Relaxed point defects in Pd2Ge (P-62m)

Each is one defect in a periodic cell, named by the atoms that it adds and removes. Nearby atoms may have rearranged, and its site needn't be the most stable one. Unless it was free, the lattice is the bulk crystal's, which may come from another functional.

One interstitial He atom (Ge18HePd36), relaxed in r2SCAN with the lattice free:
55
Lattice="3.3373 -5.7806 -7.153 -6.6749 -0.0002 -7.153 3.3376 5.7808 -7.153" pbc="T T T"
Pd -1.073 -2.339 -17.882
Ge 0.008 0.048 -17.898
Pd 2.634 0.248 -17.903
Pd -1.361 2.261 -17.897
Pd -2.489 -4.159 -16.097
Pd 1.032 -1.466 -16.128
Pd -1.776 -0.054 -16.097
Pd 0.829 1.59 -16.129
Pd -1.092 -2.296 -14.32
Ge 0.097 0.01 -14.313
Pd 2.647 0.426 -14.316
Pd -1.329 2.25 -14.328
He 3.357 -1.9 -14.237
Ge 0.02 3.879 -12.825
Pd -2.487 -4.186 -12.573
Pd -1.755 -0.039 -12.573
Ge 0.004 -3.823 -12.52
Pd 1.036 -1.486 -12.493
Pd 4.877 -0.098 -12.494
Pd 0.816 1.609 -12.487
Ge -3.315 1.937 -12.521
Ge 3.369 1.963 -12.52
Pd -2.345 4.325 -12.487
Ge -3.318 -1.901 -12.366
Ge 3.357 -1.901 -11.647
Pd 1.855 -3.627 -10.729
Pd -1.225 -2.288 -10.744
Ge 0.006 0.005 -10.745
Pd -4.03 0.104 -10.744
Pd 2.614 0.263 -10.729
Pd -1.48 2.179 -10.75
Pd 2.243 3.43 -10.749
Ge 0.02 3.88 -9.669
Ge 0.009 -3.803 -8.958
Ge -3.318 -1.901 -8.975
Pd -5.705 -1.457 -8.975
Pd -1.739 -0.056 -8.976
Pd 0.804 1.648 -8.974
Ge -3.334 1.931 -8.957
Ge 3.384 1.95 -8.957
Pd 1.56 5.675 -8.974
Pd 0.987 -1.49 -8.944
Ge 3.357 -1.901 -8.394
Pd 1.901 -3.631 -7.167
Pd -1.232 -2.255 -7.175
Pd -4.054 0.081 -7.175
Ge -0.005 0.1 -7.16
Pd 2.587 0.225 -7.167
Pd -1.642 2.099 -7.162
Pd 2.389 3.332 -7.163
Ge 3.305 5.748 -7.16
Pd 0.963 -1.479 -5.42
Pd -1.749 -0.077 -5.333
Pd 0.821 1.662 -5.34
Ge 0.045 0.024 -3.591

One Pd vacancy (Ge18Pd35), relaxed in r2SCAN:
53
Lattice="3.3354 -5.7771 7.0281 -6.6708 0 7.0281 -3.3354 -5.7771 -7.0281" pbc="T T T"
Ge -3.302 -5.777 -3.518
Pd -5.129 -5.777 -1.764
Pd -2.445 -7.317 -1.744
Pd -2.445 -4.237 -1.744
Pd -1.322 -9.292 0.009
Pd -4.733 -8.03 -0.005
Ge -9.989 -5.777 -0.002
Ge -3.38 -5.777 0.002
Pd -0.737 -5.777 0.018
Pd -4.733 -3.524 -0.005
Pd -1.322 -2.262 0.009
Ge 0.006 -7.708 1.717
Pd -5.162 -5.777 1.729
Ge 0.006 -3.846 1.717
Ge -3.329 -9.633 1.778
Ge -6.673 -7.725 1.799
Pd -2.467 -7.326 1.752
Pd -2.467 -4.228 1.752
Ge -6.673 -3.829 1.799
Ge -3.329 -1.921 1.778
Pd -1.284 -9.277 3.509
Pd -4.668 -8.031 3.532
Pd -7.374 -5.777 3.495
Ge -3.365 -5.777 3.499
Pd -0.693 -5.777 3.471
Pd -4.668 -3.524 3.532
Pd -1.284 -2.277 3.509
Ge -3.331 -9.616 5.231
Pd -2.428 -7.296 5.233
Pd -2.428 -4.258 5.233
Ge -3.331 -1.939 5.231
Pd -5.778 -10.023 5.293
Ge -6.664 -7.709 5.315
Ge 0.001 -7.706 5.27
Pd -5.119 -5.777 5.317
Pd 1.551 -5.777 5.281
Ge -6.664 -3.845 5.315
Ge 0.001 -3.848 5.27
Pd -5.778 -1.532 5.293
Pd -4.539 -8.112 7.025
Ge -3.29 -5.777 7.025
Pd -0.698 -5.777 7.032
Pd -4.539 -3.442 7.025
Pd -5.1 -5.777 8.734
Pd -5.764 -10.032 8.75
Pd -2.424 -7.298 8.819
Pd 1.56 -5.777 8.804
Pd -2.424 -4.257 8.819
Pd -5.764 -1.523 8.75
Pd -4.676 -8.043 10.53
Pd -4.676 -3.511 10.53
Ge -3.355 -5.777 10.557
Pd -0.714 -5.777 10.602

One interstitial C atom (CGe18Pd36), relaxed in r2SCAN with the lattice free:
55
Lattice="3.3571 -5.8143 -6.9957 -6.7143 0.0001 -6.9957 3.3569 5.8144 -6.9957" pbc="T T T"
Pd -1.267 -2.301 -17.515
Ge -0.014 0.002 -17.499
Pd 2.599 0.07 -17.511
Pd -1.351 2.276 -17.47
Pd -1.842 -0.029 -15.779
Pd 0.875 -1.551 -15.738
Pd 4.892 -0.013 -15.739
Pd 0.842 1.556 -15.712
Pd -2.47 4.277 -15.71
Pd -1.347 -2.291 -14.002
C 3.326 -1.941 -14.009
Ge -0.096 -0.002 -14.002
Pd 2.602 0.036 -14
Pd -1.44 2.231 -14.002
Ge -0.029 3.873 -12.45
Pd 0.864 -1.55 -12.256
Pd 4.899 -0.003 -12.256
Pd 0.832 1.568 -12.283
Pd -2.457 4.278 -12.285
Pd -2.5 -4.24 -12.235
Ge -0.033 -3.877 -12.236
Ge -3.386 -1.942 -12.231
Pd -1.84 -0.025 -12.236
Ge -3.387 1.929 -12.237
Ge 3.333 1.937 -12.235
Ge 3.328 -1.942 -11.946
Pd 1.958 -3.596 -10.52
Pd -1.343 -2.287 -10.474
Pd -4.108 0.001 -10.474
Ge -0.043 0.007 -10.503
Pd 2.58 0.072 -10.52
Pd -1.41 2.234 -10.513
Pd 2.079 3.497 -10.514
Ge -0.029 3.872 -9.077
Pd 4.212 -4.235 -8.783
Ge -0.038 -3.874 -8.777
Ge -3.386 -1.942 -8.762
Pd 0.9 -1.561 -8.784
Ge -3.386 1.923 -8.775
Ge 3.337 1.94 -8.774
Ge 3.328 -1.942 -8.659
Pd -1.816 -0.031 -8.714
Pd 0.858 1.553 -8.743
Ge 3.362 -5.759 -7.007
Pd 2.006 -3.532 -7.006
Pd -1.256 -2.346 -7.006
Ge 0.005 -0.063 -7.007
Pd 2.611 -0.002 -7.007
Pd -4.102 0.104 -7.006
Pd -1.377 2.256 -7.005
Pd 2.044 3.514 -7.005
Pd -1.821 -0.043 -5.289
Pd 0.863 1.542 -5.261
Pd 0.895 -1.56 -5.239
Ge -0.032 -0.02 -3.507

One Ge vacancy (Ge17Pd36), relaxed in r2SCAN:
53
Lattice="3.3354 -5.7771 7.0281 -6.6708 0 7.0281 -3.3354 -5.7771 -7.0281" pbc="T T T"
Ge -3.311 -5.796 -3.551
Pd -2.151 -7.304 -1.813
Pd -5.123 -5.89 -1.778
Pd -2.585 -4.12 -1.809
Pd -1.596 -9.524 -0.073
Pd -4.43 -8.103 -0.054
Pd -7.445 -5.562 -0.054
Pd -0.779 -5.41 -0.073
Ge 0 -7.703 0.029
Ge -3.329 -5.793 -0.041
Pd -4.771 -3.588 0.006
Pd -1.178 -2.338 0.006
Ge -3.335 -1.926 1.641
Pd 0.721 -9.778 1.66
Ge -3.346 -9.643 1.707
Pd -8.909 -7.304 1.719
Pd -2.158 -7.29 1.66
Pd -5.206 -5.964 1.719
Pd -2.556 -4.218 1.739
Ge -6.653 -3.854 1.707
Ge -0.007 -3.835 1.707
Pd -1.74 -0.105 1.739
Ge -6.671 -7.703 2.887
Pd -4.326 -8.137 3.443
Pd -7.467 -5.455 3.443
Pd -1.524 -9.449 3.475
Ge -3.364 -5.788 3.477
Pd -0.75 -5.51 3.475
Pd -4.757 -3.591 3.478
Pd -1.183 -2.325 3.478
Ge 0 -7.703 4.351
Pd -5.941 -9.765 5.215
Ge -3.339 -9.658 5.216
Pd -2.276 -7.255 5.219
Pd -5.25 -6.039 5.215
Pd 1.526 -5.956 5.219
Pd -2.54 -4.172 5.25
Ge -6.643 -3.84 5.216
Ge -0.024 -3.833 5.216
Pd -5.679 -1.492 5.25
Ge -3.335 -1.926 5.815
Pd -4.296 -8.174 6.955
Ge -3.353 -5.774 6.987
Pd -0.722 -5.628 7.034
Pd -4.802 -3.666 6.974
Pd -5.234 -6.04 8.688
Pd -2.562 -4.063 8.747
Pd -2.375 -7.231 8.767
Pd -4.397 -8.15 10.503
Ge -3.331 -5.747 10.505
Pd -0.731 -5.639 10.506
Pd -4.884 -3.739 10.471
Ge -3.324 -5.763 14.015

One interstitial H atom (Ge12HPd24), relaxed in r2SCAN with the lattice free:
37
Lattice="-6.7058 -0.0041 -3.4942 10.0614 5.8226 0.0017 -0.0015 -0.0017 -13.9741" pbc="T T T"
Ge -3.349 1.898 -15.659
Ge 0.03 0.034 -13.987
Pd -1.287 2.235 -13.981
Pd 2.067 3.476 -13.982
Ge 3.366 5.744 -13.972
Pd 6.002 5.695 -13.969
Ge -3.346 1.895 -12.282
Pd 0.906 1.529 -12.173
Ge 0.015 3.838 -12.216
Pd 4.254 4.237 -12.181
Pd 8.28 5.791 -12.222
Ge 6.688 3.92 -12.073
Pd -4.095 0.079 -10.456
Pd -1.337 2.247 -10.485
Pd 2.052 3.517 -10.482
Pd 0.901 1.519 -8.786
Ge 0.012 3.826 -8.775
Pd 4.269 4.221 -8.783
Ge -3.327 1.914 -8.742
Pd 8.269 5.779 -8.746
Ge 0.002 0.016 -6.983
Pd -1.303 2.236 -6.99
Pd 2.063 3.45 -6.989
Ge 3.325 5.673 -6.998
Pd 5.988 5.728 -7.002
Ge -3.335 1.916 -5.268
Pd 0.868 1.56 -5.152
Pd 4.285 4.244 -5.211
Pd 8.26 5.764 -5.244
Pd -4.087 0.081 -3.524
Pd -1.491 2.205 -3.495
H 0.788 2.393 -3.503
Pd 2.133 3.523 -3.503
Pd 0.873 1.568 -1.854
Ge 6.685 3.912 -1.899
Pd 4.267 4.256 -1.787
Pd 8.277 5.775 -1.748

One interstitial Be atom (BeGe27Pd54), relaxed in r2SCAN with the lattice free:
82
Lattice="-0.0001 0.0001 -10.631 0 -11.5517 -0.0001 -10.0041 5.7759 0.0001" pbc="T T T"
Pd -1.256 -9.248 -10.616
Pd -4.705 -8.026 -10.616
Pd -0.732 -5.903 -10.581
Pd -1.404 -2.198 -10.581
Pd -4.039 -0.072 -10.616
Pd -7.864 2.307 -10.581
Ge -10.003 1.919 -8.959
Ge -6.637 -7.683 -8.863
Pd -2.509 -7.333 -8.858
Pd -5.106 -5.736 -8.885
Pd -9.077 -4.27 -8.885
Ge -6.668 -3.857 -8.879
Ge -9.998 -1.97 -8.863
Ge -3.37 -1.916 -8.863
Pd -5.822 -1.564 -8.885
Pd -1.754 0.056 -8.858
Pd -5.737 1.484 -8.858
Ge -3.333 1.919 -8.858
Pd -2.433 -4.247 -8.836
Pd -8.448 0.006 -8.836
Pd -9.123 4.222 -8.836
Pd -1.239 -9.24 -7.098
Pd -4.72 -8.015 -7.098
Pd -0.744 -5.959 -7.118
Ge -9.972 -5.754 -7.078
Pd -7.368 -5.768 -7.068
Ge -3.373 -5.77 -7.078
Pd -4.663 -3.507 -7.068
Pd -7.974 -2.295 -7.068
Pd -1.446 -2.16 -7.117
Pd -4.041 -0.091 -7.098
Ge -6.659 -0.046 -7.078
Pd -7.809 2.324 -7.117
Ge -10.003 1.919 -6.005
Ge -6.641 -7.682 -5.374
Ge -9.994 -1.967 -5.374
Ge -3.369 -1.921 -5.374
Pd -2.521 -7.343 -5.347
Pd -5.106 -5.748 -5.268
Pd -9.087 -4.263 -5.268
Pd -2.35 -4.254 -5.302
Pd -5.811 -1.558 -5.268
Pd -8.483 0.082 -5.302
Pd -1.756 0.071 -5.347
Pd -5.722 1.478 -5.347
Ge -3.333 1.919 -5.32
Pd -9.171 4.154 -5.302
Ge -6.668 -3.857 -5.234
Pd -0.74 -6.142 -3.563
Pd -1.607 -2.072 -3.563
Pd -7.653 2.42 -3.563
Pd -1.292 -9.238 -3.53
Pd -4.696 -8.062 -3.53
Pd -7.422 -5.884 -3.513
Ge -3.323 -5.8 -3.519
Pd -4.536 -3.496 -3.513
Pd -8.047 -2.19 -3.513
Ge -6.658 0.012 -3.519
Pd -4.012 -0.046 -3.53
Ge -0.019 -0.006 -3.519
Ge -10.003 1.919 -3.182
Pd -5.114 -5.761 -1.782
Pd -9.094 -4.251 -1.782
Pd -2.199 -4.228 -1.774
Ge -6.668 -3.857 -1.817
Pd -5.796 -1.559 -1.782
Pd -8.581 0.2 -1.773
Pd -9.224 4.01 -1.773
Pd -2.501 -7.337 -1.727
Ge -9.999 -1.93 -1.707
Ge -3.334 -1.935 -1.707
Pd -1.761 0.05 -1.727
Pd -5.738 1.492 -1.727
Ge -3.333 1.919 -1.74
Ge -6.671 3.847 -1.707
Be -10.003 1.919 -0.776
Pd -7.4 -5.841 -0.041
Ge -3.327 -5.748 -0.018
Pd -4.584 -3.498 -0.041
Pd -8.021 -2.231 -0.041
Ge -6.701 -0.018 -0.018
Ge -9.976 5.747 -0.018

One interstitial F atom (FGe27Pd54), relaxed in r2SCAN with the lattice free:
82
Lattice="0 0.0001 -10.6617 0 -11.5571 -0.0001 -10.0087 5.7785 0.0001" pbc="T T T"
Pd -1.386 -9.314 -10.646
Pd -4.617 -8.093 -10.646
Pd -0.676 -6.235 -10.602
Pd -1.747 -2.098 -10.602
Pd -4.059 0.056 -10.646
Pd -7.638 2.54 -10.602
Ge -6.69 -3.857 -9.017
Pd -5.108 -5.759 -8.948
Pd -9.128 -4.277 -8.948
Pd -5.835 -1.536 -8.948
Ge -3.354 1.921 -8.861
Ge -0.008 -7.762 -8.794
Ge -6.65 -7.675 -8.794
Pd -2.516 -7.334 -8.817
Pd -2.417 -4.256 -8.832
Ge -3.404 -1.913 -8.793
Pd -8.481 0.043 -8.832
Pd -1.78 0.044 -8.816
Pd -5.767 1.497 -8.816
Pd -9.172 4.199 -8.832
Ge -0.018 -3.857 -8.525
Pd -1.284 -9.259 -7.096
Pd -4.715 -8.032 -7.096
Pd -0.749 -5.88 -7.067
Ge -9.998 -5.76 -7.101
Ge -3.389 -5.77 -7.101
Pd -7.381 -5.73 -7.131
Pd -4.722 -3.519 -7.131
Pd -7.967 -2.322 -7.131
Pd -1.404 -2.213 -7.067
Pd -4.062 -0.059 -7.096
Ge -6.684 -0.041 -7.101
Pd -7.909 2.3 -7.067
Ge -0.018 -3.857 -5.459
Ge -6.69 -3.857 -5.361
Ge -6.671 -7.691 -5.325
Ge -0.011 -7.735 -5.325
Pd -2.509 -7.335 -5.334
Pd -5.131 -5.774 -5.345
Pd -9.129 -4.249 -5.345
Pd -2.472 -4.239 -5.315
Ge -3.379 -1.924 -5.325
Pd -5.81 -1.549 -5.345
Pd -8.469 -0.013 -5.315
Pd -1.784 0.04 -5.334
Pd -5.768 1.503 -5.334
Ge -3.354 1.921 -5.332
Pd -9.13 4.237 -5.315
Pd -1.294 -9.255 -3.555
Pd -4.714 -8.042 -3.555
Pd -0.763 -5.925 -3.577
Ge -3.417 -5.797 -3.563
Ge -10.007 -5.722 -3.563
Pd -7.365 -5.662 -3.551
Pd -4.79 -3.539 -3.551
Pd -7.916 -2.371 -3.551
Pd -1.436 -2.178 -3.577
Ge -6.647 -0.052 -3.563
Pd -4.054 -0.053 -3.555
Pd -7.863 2.31 -3.577
Ge -0.018 -3.857 -2.383
Pd -2.481 -4.254 -1.882
Pd -8.451 -0.014 -1.882
Pd -9.138 4.253 -1.882
Ge -6.663 -7.699 -1.833
Ge -0.022 -7.738 -1.833
Pd -2.511 -7.328 -1.81
Ge -3.377 -1.913 -1.833
Pd -1.776 0.037 -1.81
Pd -5.774 1.497 -1.81
Ge -3.354 1.921 -1.762
Pd -5.122 -5.778 -1.707
Pd -9.138 -4.254 -1.707
Pd -5.81 -1.539 -1.707
Ge -6.69 -3.857 -1.636
F -0.018 -3.857 -0.469
Pd -7.438 -5.905 -0.001
Ge -3.242 -5.777 0
Pd -4.543 -3.481 -0.001
Pd -8.09 -2.186 -0.001
Ge -0.068 -0.105 0
Ge -6.752 0.089 0

One interstitial B atom (BGe27Pd54), relaxed in r2SCAN with the lattice free:
82
Lattice="0 0.0001 -10.5491 -10.0111 -5.8002 0 -10.0195 5.8148 0.0001" pbc="T T T"
Pd -5.651 -1.55 -8.914
Pd -9.217 4.249 -8.896
Pd -9.143 -4.258 -8.833
Ge -10.012 -1.953 -8.807
Pd -15.147 -0.071 -8.822
Pd -8.468 -0.036 -8.805
Pd -12.484 1.559 -8.808
Pd -5.841 1.581 -8.763
Ge -16.704 1.917 -8.807
Ge -10.036 1.905 -8.834
Ge -6.751 3.868 -8.827
Ge -13.367 -3.81 -8.666
Pd -12.441 -1.526 -8.749
Pd -1.808 0.049 -8.696
Ge -13.278 3.873 -8.348
Pd -7.91 -2.314 -7.102
Pd -17.418 -0.011 -7.084
Ge -6.69 -0.031 -7.065
Pd -8.092 2.251 -7.069
Pd -11.267 -3.487 -7.002
Pd -14.683 -2.273 -7.014
Ge -19.984 0.007 -7.039
Ge -13.377 0.009 -7.036
Pd -10.722 0.022 -7.02
Pd -4.105 0.076 -6.985
Pd -14.756 2.217 -7.047
Pd -11.194 3.471 -7.001
Pd -9.093 -4.252 -5.284
Ge -13.371 -3.834 -5.284
Ge -10.004 -1.936 -5.284
Ge -3.332 -1.931 -5.284
Pd -5.776 -1.565 -5.284
Pd -12.462 -1.523 -5.284
Pd -8.431 -0.057 -5.284
Pd -15.167 -0.006 -5.284
Pd -1.78 -0.001 -5.284
Pd -12.492 1.575 -5.284
Pd -5.863 1.558 -5.284
Ge -16.706 1.938 -5.284
Ge -9.986 1.887 -5.284
Ge -6.695 3.865 -5.284
Pd -9.095 4.263 -5.284
Pd -11.267 -3.487 -3.566
Pd -14.683 -2.273 -3.554
Pd -4.105 0.076 -3.583
Pd -11.194 3.471 -3.567
Pd -7.91 -2.314 -3.467
Ge -19.984 0.007 -3.529
Pd -17.418 -0.011 -3.484
Ge -13.377 0.009 -3.533
Pd -10.722 0.022 -3.549
Ge -6.69 -0.031 -3.503
Pd -14.756 2.217 -3.521
Pd -8.092 2.251 -3.499
Ge -13.278 3.873 -2.22
Ge -13.367 -3.81 -1.902
Pd -1.808 0.049 -1.873
Ge -10.012 -1.953 -1.761
Pd -12.441 -1.526 -1.819
Pd -8.468 -0.036 -1.763
Pd -12.484 1.559 -1.761
Pd -5.841 1.581 -1.805
Ge -16.704 1.916 -1.761
Pd -9.143 -4.258 -1.735
Pd -5.651 -1.55 -1.654
Pd -15.147 -0.071 -1.746
Ge -10.036 1.905 -1.734
Ge -6.751 3.868 -1.741
Pd -9.217 4.248 -1.672
Pd -11.391 -3.507 -0.01
Pd -14.551 -2.392 -0.01
Pd -7.952 -2.286 -0.01
B -3.963 -1.765 -0.01
Ge -13.339 -0.073 -0.01
Pd -17.436 0.002 -0.01
Pd -10.747 0.002 -0.01
Ge -0.129 0.036 -0.01
Ge -6.707 0.068 -0.01
Pd -4.029 0.305 -0.01
Pd -14.771 2.142 -0.01
Pd -8.052 2.252 -0.01
Pd -11.818 3.746 -0.01
